Relaxed structures: amorphous SiO2/HfO2 with an oxide layer of 75% Dy and 25% Mo

Each slab has the added oxide between SiO2 below and HfO2 above. Learned potentials melted, quenched and relaxed it. DFT then relaxed only its middle, for up to 12 steps.

A slab (Dy6Hf24Mo2O111Si24), relaxed in r2SCAN:
167
Lattice="10.5 0 0 0 10.5 0 0 0 30" pbc="T T F"
O 3.506 0.895 5.39
O 6.03 0.002 5.517
O 0.724 1.404 5.54
O 8.492 1.073 5.618
O 3.828 8.836 5.829
Si 4.524 10.298 6.053
Si 2.151 1.126 6.273
Si 9.848 1.529 6.397
O 7.426 4.479 6.446
O 1.508 7.546 6.39
Si 7.138 0.727 6.463
O 4.62 3.964 6.502
O 1.972 4.996 6.599
O 9.909 5.659 6.681
O 9.697 3.078 6.804
Si 2.565 8.672 6.873
O 6.497 2.115 7.034
O 1.912 10.171 6.995
Si 6.124 3.7 7.105
Si 0.924 6.165 7.064
O 2.488 2.455 7.169
Si 3.104 3.962 7.169
Si 8.919 4.444 7.152
O 7.571 10.186 7.647
O 4.598 0.019 7.691
O 9.974 0.565 7.711
O 3.237 8.404 8.348
Si 8.942 10.105 8.529
O 6.092 4.233 8.649
O 3.309 4.565 8.635
O 0.801 6.593 8.634
O 8.658 4.427 8.771
O 9.435 8.549 8.763
Si 4.135 9.627 8.976
Si 10.214 7.39 9.546
O 3.197 0.169 9.809
O 8.706 0.291 9.975
O 5.244 9.083 9.983
Si 6.174 3.607 10.122
O 8.926 6.59 10.085
O 6.788 2.124 10.157
Si 3.382 4.454 10.259
Si 8.58 5.05 10.267
O 4.677 3.585 10.717
O 0.646 7.84 10.751
O 7.119 4.69 10.893
O 3.505 5.936 10.943
Si 7.813 1.177 11.007
O 2.134 3.704 10.993
Si 2.868 0.161 11.362
O 9.613 4.559 11.408
O 1.642 1.178 11.556
O 8.759 2.181 11.841
O 2.508 9.206 11.928
O 7.077 0.228 12.032
Dy 5.856 9.008 11.984
O 7.993 8.237 12.146
Si 1.761 2.662 12.176
Si 1.239 8.228 12.174
O 4.199 0.554 12.309
Si 9.444 3.426 12.547
Si 3.464 6.318 12.521
O 1.967 6.935 12.92
O 0.081 9.006 12.947
O 0.448 3.063 12.975
O 4.492 7.471 13.018
O 2.824 2.47 13.386
O 3.817 4.937 13.354
Mo 8.7 9.066 13.52
Si 3.972 1.356 13.753
O 8.774 3.893 13.964
O 9.118 0.374 14.054
O 5.018 2.465 14.362
O 6.949 9.269 14.368
O 9.199 7.871 14.679
O 3.577 0.232 14.83
Mo 4.059 4.054 15.043
Dy 3.882 7.817 15.21
Si 9.446 3.833 15.458
Si 9.529 0.669 15.601
O 0.281 4.675 15.622
O 5.934 7.055 15.611
O 3.364 5.782 15.655
O 0.489 0.065 15.938
O 2.818 3.284 15.941
O 9.504 2.256 15.972
O 5.393 4.276 16.26
Hf 6.82 8.907 16.383
O 8.506 10.217 16.482
O 8.375 4.352 16.608
O 1.916 8.223 16.555
Dy 10.117 8.469 16.704
Dy 2.532 10.479 16.718
Hf 6.905 5.838 16.812
O 4.775 9.046 16.766
O 8.13 7.456 16.936
Dy 1.67 5.529 16.992
O 0.265 6.88 18.253
O 2.883 1.645 18.351
O 6.095 6.8 18.357
O 0.02 4.341 18.515
O 6.532 9.547 18.496
O 0.261 9.622 18.512
Hf 8.595 3.304 18.59
O 2.969 4.33 18.573
O 6.843 4.497 18.573
O 3.246 6.968 18.593
Dy 5.014 3.121 18.651
O 3.187 9.574 18.73
O 7.21 1.878 18.86
Hf 4.884 8.326 18.914
O 10.061 1.876 19.014
Hf 1.637 8.178 19.053
Hf 1.427 2.924 19.166
Hf 6.703 0.297 20.029
Hf 10.371 0.224 20.134
O 4.957 1.538 20.108
Hf 10.218 5.736 20.094
Hf 3.272 0.475 20.194
Hf 3.287 5.647 20.196
Hf 6.696 5.826 20.161
O 8.493 6.701 20.153
O 8.657 4.129 20.466
O 4.976 4.337 20.506
O 1.491 6.775 20.509
O 4.963 6.918 20.523
O 1.553 1.523 20.579
O 4.999 9.565 20.606
O 8.529 10.037 20.568
O 1.534 4.245 20.675
O 1.536 9.487 20.682
O 3.271 0.201 22.28
O 6.775 0.202 22.282
O 10.276 0.203 22.276
O 3.263 5.452 22.273
O 6.767 5.451 22.269
O 10.277 5.452 22.273
O 3.274 2.925 22.473
O 6.779 2.926 22.47
O 10.277 2.925 22.475
O 3.27 8.176 22.474
O 6.772 8.175 22.465
O 10.271 8.177 22.468
Hf 1.525 4.043 22.761
Hf 5.024 4.041 22.755
Hf 8.528 4.04 22.757
Hf 1.52 9.293 22.761
Hf 5.022 9.293 22.764
Hf 8.523 9.293 22.76
Hf 3.276 1.456 23.864
Hf 6.777 1.458 23.864
Hf 10.277 1.454 23.864
Hf 3.268 6.703 23.858
Hf 6.769 6.706 23.853
Hf 10.271 6.707 23.858
O 1.523 0.162 24.236
O 5.025 0.163 24.237
O 8.53 0.163 24.234
O 1.521 5.413 24.235
O 5.018 5.412 24.223
O 8.521 5.415 24.224
O 1.527 2.605 24.291
O 5.028 2.605 24.284
O 8.526 2.606 24.291
O 1.517 7.856 24.288
O 5.022 7.853 24.286
O 8.518 7.855 24.285

A slab (Dy6Hf24Mo2O111Si24), relaxed in r2SCAN:
167
Lattice="10.5 0 0 0 10.5 0 0 0 30" pbc="T T F"
O 4.682 3.587 5.474
O 3.889 1.062 5.559
O 7.399 4.626 5.586
O 5.248 6.187 5.552
O 4.439 8.883 5.649
O 2.062 2.992 5.911
O 0.279 1.008 5.991
Si 5.783 4.693 5.97
Si 3.622 2.554 6.197
O 9.86 3.636 6.162
O 8.658 9.953 6.247
O 9.553 6.292 6.321
Si 5.192 7.603 6.347
Si 4.602 10.347 6.356
O 6.201 0.14 6.523
Si 0.587 2.57 6.483
Si 8.778 4.847 6.487
O 6.732 8.081 6.624
O 0.325 8.695 6.758
Si 10.162 10.208 6.788
Si 7.301 9.563 7.026
Si 10.303 7.266 7.412
O 5.727 4.439 7.562
O 4.367 7.405 7.717
O 3.867 2.398 7.817
O 4.069 10.345 7.901
O 8.222 4.952 8.034
O 1.017 6.368 8.028
O 0.714 2.523 8.099
O 10.142 0.188 8.342
O 7.586 9.566 8.629
Si 6.739 4.906 8.72
O 9.318 7.638 8.656
Si 4.22 1.172 8.843
Si 10.347 1.604 9.11
Si 4.479 6.776 9.19
O 5.973 6.176 9.33
O 8.89 2.256 9.354
O 3.167 5.813 9.39
Si 1.577 6.099 9.521
Si 8.497 8.624 9.605
O 5.577 1.131 9.762
O 3.049 1.305 9.917
O 6.877 3.864 9.927
O 0.848 4.821 10.182
O 4.317 7.804 10.43
O 0.536 1.473 10.547
Si 8.11 3.032 10.543
O 1.077 7.314 10.477
O 9.643 9.292 10.556
O 7.597 7.798 10.653
O 1.739 9.718 10.669
Si 1.949 0.789 10.932
Si 0.571 8.713 11.071
Si 6.154 0.965 11.299
O 9.118 4.018 11.325
O 7.419 1.96 11.536
Si 0.12 4.552 11.59
O 6.735 9.994 11.622
Si 7.083 8.462 12.045
Si 4.242 7.933 12.066
O 0.994 3.292 12.274
O 3.979 9.505 12.3
O 2.417 1.034 12.45
O 5.056 1.334 12.44
O 5.785 7.683 12.598
O 0.405 8.654 12.711
O 0.227 5.573 12.816
O 3.147 7.085 12.86
Si 3.823 0.424 13.024
O 8.273 8.39 13.143
Si 9.636 9.045 13.738
Mo 0.662 3.407 14.066
O 9.408 0.065 14.17
Dy 1.478 6.865 14.196
O 9.472 3.183 14.335
O 3.772 0.308 14.607
O 1.456 2.057 14.77
O 1.273 4.742 15.1
O 10.206 8.273 15.084
O 6.998 3.626 15.163
Dy 8.187 1.608 15.299
O 4.362 4.063 15.699
O 7.183 10.129 15.857
Dy 1.795 0.33 16.182
O 2.488 6.644 16.185
Dy 5.03 10.466 16.414
Mo 5.883 3.812 16.499
O 9.979 1.014 16.708
Dy 8.98 9.476 16.668
O 6.418 1.911 16.811
O 3.204 9.261 16.752
O 3.32 1.581 16.891
Dy 2.548 4.567 16.956
O 6.387 5.352 17.262
Hf 3.082 7.595 17.845
O 5.189 8.18 18.189
O 3.971 5.656 18.328
O 8.457 8.129 18.329
O 1.057 8.297 18.289
O 1.438 2.982 18.379
O 4.985 3.164 18.372
O 1.439 0.441 18.53
O 8.404 2.859 18.484
O 1.172 5.612 18.489
O 8.332 0.306 18.574
O 4.964 0.44 18.664
O 8.518 5.69 18.698
Hf 6.75 6.924 18.705
Hf 10.142 1.699 18.758
Hf 3.156 1.678 18.877
Hf 6.672 1.77 18.954
Hf 10.173 6.892 18.998
O 3.14 8.444 19.846
Hf 4.672 4.561 19.985
Hf 1.385 9.522 20.029
Hf 8.414 4.227 20.071
Hf 1.407 4.349 20.101
Hf 4.915 9.445 20.053
Hf 8.379 9.529 20.131
O 3.163 3.164 20.24
O 10.165 3.16 20.245
O 6.69 8.374 20.236
O 6.622 3.227 20.311
O 6.413 5.77 20.328
O 10.135 0.443 20.441
O 10.113 8.384 20.387
O 3.117 0.372 20.526
O 6.666 0.418 20.556
O 10.182 5.67 20.608
O 3.025 5.632 20.654
O 1.353 4.522 22.198
O 4.852 4.522 22.198
O 8.347 4.524 22.201
O 1.363 9.772 22.194
O 4.864 9.771 22.199
O 8.358 9.774 22.195
O 1.355 1.801 22.388
O 4.856 1.8 22.395
O 8.355 1.804 22.392
O 1.357 7.05 22.392
O 4.859 7.051 22.394
O 8.357 7.051 22.393
Hf 3.106 0.687 22.678
Hf 6.606 0.687 22.681
Hf 10.105 0.689 22.674
Hf 3.106 5.938 22.679
Hf 6.606 5.936 22.682
Hf 10.105 5.938 22.681
Hf 1.353 3.273 23.781
Hf 4.853 3.275 23.784
Hf 8.353 3.274 23.785
Hf 1.359 8.525 23.78
Hf 4.861 8.524 23.785
Hf 8.36 8.524 23.782
O 10.109 9.82 24.147
O 3.1 2.129 24.204
O 6.604 2.127 24.209
O 10.105 2.126 24.205
O 3.101 4.572 24.156
O 6.596 4.569 24.159
O 10.098 4.569 24.155
O 3.108 7.381 24.204
O 6.61 7.377 24.209
O 10.11 7.378 24.208
O 3.111 9.823 24.155
O 6.612 9.82 24.157

A slab (Dy6Hf24Mo2O111Si24), relaxed in r2SCAN:
167
Lattice="10.5 0 0 0 10.5 0 0 0 30" pbc="T T F"
O 6.951 3.549 5.415
O 6.337 0.711 5.485
O 8.089 6.135 5.741
O 4.456 2.57 5.786
O 9.718 8.455 5.798
Si 6.037 2.273 5.926
O 1.895 8.942 5.949
O 7.079 8.586 5.967
O 0.237 0.528 6.092
Si 8.378 7.651 6.333
O 2.039 2.406 6.422
Si 7.242 4.876 6.387
Si 0.393 9.435 6.391
Si 6.135 9.835 6.406
O 3.613 6.975 6.476
O 4.548 9.423 6.456
O 5.799 5.492 6.781
Si 3.227 8.515 6.804
O 9.952 2.892 6.913
Si 0.662 1.818 6.998
Si 3.451 2.865 7.041
O 3.433 4.455 7.323
Si 4.321 5.8 7.347
O 6.229 2.314 7.524
O 8.01 4.345 7.732
O 8.595 7.397 7.92
O 6.647 10.227 7.904
O 0.296 9.447 8.004
Si 8.977 3.139 8.196
O 2.76 8.645 8.378
Si 6.831 1.205 8.525
O 3.767 2.085 8.459
O 0.946 1.65 8.609
O 8.358 1.677 8.627
O 4.397 6.359 8.843
Si 1.286 8.733 9.066
O 0.512 7.299 9.242
Si 9.377 7.353 9.281
O 9.841 3.47 9.524
O 5.887 1.112 9.828
Si 4.566 2.062 9.932
O 8.813 6.003 9.912
Si 0.573 2.496 9.976
O 8.884 8.638 10.129
O 5.349 3.462 10.337
Si 4.168 6.547 10.429
O 1.288 9.509 10.449
O 1.634 3.574 10.619
O 2.675 6.027 10.903
O 4.614 8.042 10.883
O 0.171 1.365 11.07
O 3.591 1.543 11.109
O 5.236 5.713 11.364
Si 6.061 4.303 11.539
Si 8.92 5.673 11.476
Si 1.571 4.924 11.57
Si 0.62 10.4 11.631
O 7.686 4.586 11.654
O 10.47 5.269 11.732
Si 8.57 8.661 11.716
O 7.028 9.152 11.919
O 8.664 7.104 12.249
Si 5.429 8.737 12.154
O 9.795 9.634 12.278
Si 3.43 0.705 12.54
O 4.572 10.057 12.453
O 1.884 0.111 12.621
O 5.642 3.855 13.02
O 2.074 4.794 13.089
O 5.448 7.739 13.417
Dy 4.246 5.608 13.637
O 3.659 1.514 13.882
O 7.57 1.583 14.109
O 2.802 7.454 14.348
O 8.945 4.879 14.582
Dy 6.966 3.893 14.816
O 8.62 7.687 14.968
O 5.871 5.745 15.094
O 3.542 4.257 15.169
Dy 1.459 4.687 15.342
O 9.779 0.244 15.359
Dy 6.455 7.731 15.377
Si 9.042 6.175 15.507
Mo 8.215 1.012 15.612
Dy 3.767 2.267 15.828
O 0.069 6.478 15.955
Mo 2.977 8.021 15.984
O 4.571 8.733 16.002
Dy 10.075 8.716 16.333
O 1.804 9.365 16.344
O 5.889 2.698 16.366
O 7.276 10.154 16.388
O 8.4 2.54 16.531
O 1.685 2.845 16.498
O 2.556 6.33 16.617
O 7.967 6.027 16.767
O 8.773 8.65 18.037
O 3.097 1.056 18.125
Hf 6.791 2.683 18.177
O 3.261 8.094 18.216
O 0.563 0.839 18.341
O 5.754 0.862 18.343
O 5.713 4.545 18.308
O 0.536 4.655 18.291
O 6.148 7.915 18.333
O 0.73 8.034 18.322
O 2.994 4.426 18.406
Hf 1.735 2.743 18.479
Hf 7.089 6.004 18.594
Hf 1.985 6.236 18.63
Hf 2.003 9.807 18.599
Hf 7.19 9.838 18.689
O 8.201 1.224 18.79
O 8.142 4.085 18.961
Hf 4.426 1.033 19.842
Hf 9.811 4.664 19.839
O 8.648 6.424 19.801
Hf 4.627 7.993 19.802
Hf 9.798 8.091 19.797
Hf 9.803 0.857 19.882
Hf 4.408 4.431 19.866
O 3.205 2.671 20.097
O 3.393 6.303 20.056
O 3.371 9.765 20.071
O 5.816 2.73 20.203
O 0.272 2.759 20.18
O 5.878 6.228 20.322
O 0.641 6.304 20.308
O 0.674 9.735 20.293
O 5.885 9.693 20.305
O 8.578 9.697 20.251
O 4.705 1.003 21.971
O 9.956 1.003 21.964
O 4.705 4.503 21.972
O 9.956 4.503 21.966
O 4.706 8.002 21.971
O 9.957 8.002 21.966
O 1.983 0.998 22.166
O 7.231 0.998 22.167
O 1.983 4.498 22.165
O 7.232 4.499 22.166
O 1.984 7.998 22.163
O 7.234 7.997 22.167
Hf 0.871 2.748 22.449
Hf 0.871 6.248 22.449
Hf 0.871 9.748 22.45
Hf 6.119 2.748 22.455
Hf 6.12 6.248 22.455
Hf 6.12 9.747 22.456
Hf 3.456 0.997 23.556
Hf 8.708 0.997 23.55
Hf 3.455 4.497 23.555
Hf 8.707 4.498 23.551
Hf 3.455 7.996 23.554
Hf 8.708 7.996 23.553
O 4.752 2.75 23.929
O 10.003 2.749 23.921
O 4.751 6.251 23.929
O 10.004 6.25 23.923
O 4.752 9.75 23.927
O 10.003 9.752 23.923
O 2.311 2.749 23.977
O 7.563 2.748 23.977
O 2.31 6.247 23.976
O 7.562 6.247 23.98
O 2.311 9.747 23.978
O 7.563 9.747 23.978

A slab (Dy6Hf24Mo2O111Si24), relaxed in r2SCAN:
167
Lattice="10.5 0 0 0 10.5 0 0 0 29" pbc="T T F"
O 7.549 8.555 5.011
O 10.416 8.448 5.147
O 9.002 6.321 5.192
O 5.518 10.246 5.355
O 6.22 2.295 5.542
Si 8.935 7.883 5.552
O 3.552 1.296 5.652
O 8.865 1.651 5.735
O 2.024 6.709 5.804
O 2.268 9.375 5.764
O 0.997 1.225 5.881
Si 5.123 1.172 6.032
O 8.237 4.099 6.002
O 0.493 4.634 5.95
Si 1.264 8.144 6.051
Si 6.49 9.203 6.09
Si 9.44 5.14 6.22
Si 2.34 0.419 6.286
Si 7.66 2.62 6.254
Si 10.136 1.412 6.705
Si 1.809 5.321 6.671
O 5.609 8.139 6.945
O 3.163 4.462 6.973
O 7.305 10.165 7.138
O 8.773 8.165 7.16
O 9.89 0.076 7.584
O 0.75 8.021 7.6
O 5.156 1.197 7.67
O 10.246 2.674 7.734
O 9.471 5.821 7.698
O 2.434 0.303 7.896
O 7.465 2.416 7.858
Si 8.641 9.618 7.862
O 1.423 5.681 8.224
O 5.323 3.706 8.37
Si 4.047 4.688 8.365
O 4.529 6.225 8.377
Si 0.167 6.698 8.396
Si 5.025 7.752 8.421
Si 6.013 2.256 8.567
O 3.753 8.69 8.838
Si 2.945 10.05 9.234
Si 10.175 2.962 9.341
O 6.222 7.838 9.439
O 8.421 9.358 9.44
O 3.236 4.517 9.725
O 1.228 2.748 9.872
O 9.494 4.285 9.862
O 6.353 1.719 10.044
O 0.061 6.968 9.966
O 3.858 0.569 10.114
O 9.359 1.733 10.076
O 1.769 9.631 10.347
Si 7.372 8.486 10.362
Si 2.241 3.7 10.704
O 7.999 7.341 11.225
O 6.507 9.648 11.155
Si 6.515 0.738 11.307
Dy 1.712 6.827 11.38
O 3.316 2.763 11.501
Si 3.783 1.244 11.601
O 1.446 4.77 11.57
Dy 9.026 5.497 11.57
Si 9.384 1.594 11.663
Si 1.39 10.175 11.871
O 0.088 0.588 12.041
O 7.918 0.988 12.134
O 5.261 1.122 12.276
O 6.662 5.135 12.329
O 3.934 6.235 12.428
O 2.708 0.396 12.466
O 9.519 2.988 12.499
O 10.446 6.753 12.663
O 1.159 8.832 12.752
Mo 5.324 5.624 13.325
O 8.965 8.982 13.448
Si 10.292 8.137 13.483
O 2.257 3.304 13.845
Si 9.216 3.272 14.132
O 9.223 4.871 14.289
O 7.744 2.574 14.361
Dy 7.622 10.452 14.384
O 4.926 4.26 14.474
O 5.871 6.842 14.491
O 10.251 2.415 15.027
O 0.191 7.705 15.028
O 5.652 9.597 15.046
O 4.645 2.014 15.287
Mo 3.157 3.232 15.251
O 1.708 10.196 15.636
O 9.262 10.45 15.832
Hf 6.434 2.918 15.875
Dy 9.085 6.288 16.085
Dy 3.926 0.089 16.233
O 2.818 4.727 16.244
O 2.3 2.036 16.269
Hf 5.706 7.973 16.259
O 6.937 1.136 16.43
O 7.509 4.671 16.446
O 7.718 8.076 16.367
O 3.504 8.283 16.378
Hf 1.526 8.391 16.395
Hf 0.233 1.152 16.476
O 0.508 6.415 17.466
Dy 7.98 10.122 17.547
O 0.376 3.115 17.679
O 5.689 9.537 17.695
O 5.692 3.358 17.761
O 0.682 9.522 17.82
O 5.526 6.517 17.852
Hf 1.878 4.478 18.046
O 9.403 1.122 18.179
Hf 7.024 4.995 18.355
O 3.284 0.242 18.479
O 8.527 6.389 18.502
O 3.018 3.151 18.912
O 2.704 5.944 19.051
O 8.204 3.655 19.225
Hf 9.895 2.671 19.376
Hf 10.274 6.475 19.4
Hf 4.806 2.937 19.5
Hf 4.853 9.845 19.487
Hf 1.666 9.887 19.479
Hf 4.399 6.72 19.558
O 3.298 8.5 19.665
O 0.469 4.622 19.836
O 0.82 1.141 20.046
O 5.695 1.165 19.962
O 5.589 4.798 19.973
O 0.598 8.166 20.037
O 5.859 8.174 20.068
O 4.572 2.93 21.662
O 9.824 2.933 21.652
O 4.573 6.427 21.662
O 9.824 6.426 21.652
O 4.577 9.927 21.66
O 9.827 9.925 21.652
O 1.852 2.922 21.854
O 7.099 2.926 21.857
O 1.852 6.422 21.856
O 7.101 6.425 21.858
O 1.854 9.922 21.851
O 7.101 9.925 21.853
Hf 0.742 1.171 22.136
Hf 5.989 1.174 22.146
Hf 0.738 4.672 22.139
Hf 5.987 4.676 22.147
Hf 0.741 8.171 22.137
Hf 5.99 8.175 22.145
Hf 3.322 2.921 23.246
Hf 8.576 2.925 23.24
Hf 3.324 6.421 23.246
Hf 8.578 6.423 23.241
Hf 3.324 9.921 23.244
Hf 8.578 9.923 23.238
O 4.62 1.175 23.617
O 9.871 1.177 23.606
O 4.617 4.676 23.62
O 9.87 4.677 23.613
O 4.619 8.174 23.617
O 9.872 8.173 23.608
O 2.177 1.17 23.667
O 7.432 1.174 23.667
O 2.176 4.67 23.669
O 7.43 4.675 23.67
O 2.177 8.173 23.668
O 7.431 8.176 23.668

A slab (Dy6Hf24Mo2O111Si24), relaxed in r2SCAN:
167
Lattice="10.5 0 0 0 10.5 0 0 0 30" pbc="T T F"
O 5.884 4.93 5.383
O 6.747 2.186 5.469
O 7.482 9.965 5.535
O 4.007 6.961 5.668
O 6.456 7.503 5.681
O 4.28 2.982 5.832
O 2.08 8.963 5.875
O 2.395 1.121 5.951
Si 5.82 3.424 6.039
O 1.711 3.65 6.035
O 1.597 6.34 6.005
Si 5.43 6.338 6.111
Si 7.099 0.85 6.336
Si 7.484 8.54 6.347
Si 2.645 7.499 6.357
O 8.898 7.745 6.394
Si 2.865 2.581 6.472
O 9.919 5.189 6.455
Si 1.023 4.974 6.646
Si 1.762 10.338 6.706
O 0.201 0.15 7.035
O 5.765 0.5 7.235
Si 9.241 6.435 7.284
O 8.332 1.097 7.356
O 6.34 3.605 7.58
O 5.428 6.012 7.726
O 7.07 8.876 7.895
O 7.943 5.783 7.975
O 2.886 7.628 7.962
O 3.097 2.569 8.071
O 2.472 10.2 8.15
Si 9.657 0.679 8.166
O 1.308 4.886 8.248
Si 6.574 5.019 8.363
O 10.321 6.966 8.405
Si 6.027 9.979 8.486
Si 3.154 8.936 8.883
O 10.076 2.051 8.96
O 4.735 9.194 9.014
Si 0.448 5.754 9.337
O 9.378 9.967 9.278
O 6.666 0.359 9.678
Si 3.092 2.67 9.685
O 9.984 4.572 9.894
O 6.548 4.759 9.919
Si 0.036 3.042 10.162
O 1.634 3.05 10.195
O 2.552 8.714 10.329
O 3.57 1.26 10.375
O 4.02 3.83 10.373
O 1.081 6.558 10.583
Si 9.127 9.343 10.773
O 8.344 7.941 11.092
Si 6.927 0.962 11.151
O 7.378 2.547 11.166
Si 1.402 8.014 11.207
Si 7.008 4.167 11.345
O 0.136 9.055 11.38
O 8.313 0.076 11.609
O 10.091 2.577 11.596
O 8.042 5.288 11.929
O 5.554 0.706 11.998
Si 3.924 1.086 11.978
Si 4.165 4 12.015
Si 7.897 6.895 12.348
O 5.761 4.137 12.357
O 3.702 2.564 12.644
O 2.117 7.858 12.634
O 2.969 0.035 12.726
O 3.501 5.286 12.668
O 6.375 7.228 12.744
Dy 4.277 7.183 13.188
Dy 9.599 1.528 13.258
O 8.964 7.122 13.577
O 7.543 1.273 13.875
Hf 1.911 9.377 14.044
O 0.185 0.018 14.284
O 3.686 8.649 14.71
O 4.92 1.15 14.916
O 10.267 5.14 14.889
Si 9.87 6.715 14.886
O 0.716 7.72 14.998
Mo 6.592 1.077 15.331
O 10.152 2.287 15.252
O 2.131 0.222 15.678
Mo 0.41 0.829 16.218
O 6.719 10 16.175
O 6.865 2.466 16.416
O 9.17 7.046 16.359
Hf 0.281 4.067 16.54
Dy 4.077 9.998 16.481
O 10.281 9.62 16.65
O 1.378 2.304 16.929
O 3.711 5.113 17.034
Dy 4.888 3.386 17.209
O 1.083 5.828 17.166
Hf 0.757 7.807 17.177
O 2.539 8.789 17.305
O 9.278 1.156 17.408
O 3.977 1.475 17.531
O 9.096 4.024 17.485
Dy 8.305 9.482 17.873
Dy 8.355 5.988 18.347
O 1.399 0.324 18.501
Hf 8.045 2.405 18.489
O 6.601 4.024 18.591
O 7.002 7.678 18.569
O 1.286 3.907 18.703
Hf 2.737 5.442 18.683
O 7.008 0.608 18.779
O 9.834 7.998 18.756
Hf 2.389 2.016 18.956
O 1.876 7.346 19.034
O 3.888 3.59 19.242
O 4.615 9.022 19.297
Hf 2.595 9.434 19.332
O 4.4 6.042 19.814
O 3.594 0.684 20.036
O 9.137 2.727 20.015
O 9.601 5.671 20.051
Hf 5.789 7.547 20.16
Hf 5.593 0.4 20.299
Hf 0.163 3.896 20.445
Hf 5.519 4.223 20.353
Hf 0.379 7.256 20.419
O 6.278 2.302 20.713
O 1.541 2.419 20.79
O 1.535 5.61 20.844
O 6.78 5.771 20.779
O 1.433 9.033 20.863
O 6.679 9.273 20.88
O 0.248 0.495 22.482
O 5.499 0.492 22.484
O 0.244 3.982 22.492
O 5.495 3.982 22.486
O 0.246 7.481 22.481
O 5.497 7.482 22.479
O 2.773 0.485 22.673
O 8.023 0.488 22.68
O 2.769 3.981 22.686
O 8.02 3.985 22.689
O 2.769 7.479 22.67
O 8.02 7.486 22.677
Hf 1.653 2.232 22.972
Hf 6.904 2.236 22.974
Hf 1.652 5.729 22.971
Hf 6.905 5.734 22.968
Hf 1.657 9.232 22.959
Hf 6.907 9.236 22.967
Hf 4.239 0.482 24.063
Hf 9.492 0.486 24.067
Hf 4.24 3.98 24.069
Hf 9.488 3.984 24.075
Hf 4.237 7.479 24.058
Hf 9.489 7.485 24.064
O 0.281 2.232 24.446
O 5.529 2.234 24.443
O 0.279 5.737 24.443
O 5.528 5.733 24.435
O 0.28 9.236 24.426
O 5.528 9.233 24.431
O 3.089 2.228 24.498
O 8.341 2.235 24.502
O 3.09 5.735 24.495
O 8.339 5.74 24.497
O 3.09 9.23 24.484
O 8.341 9.235 24.495
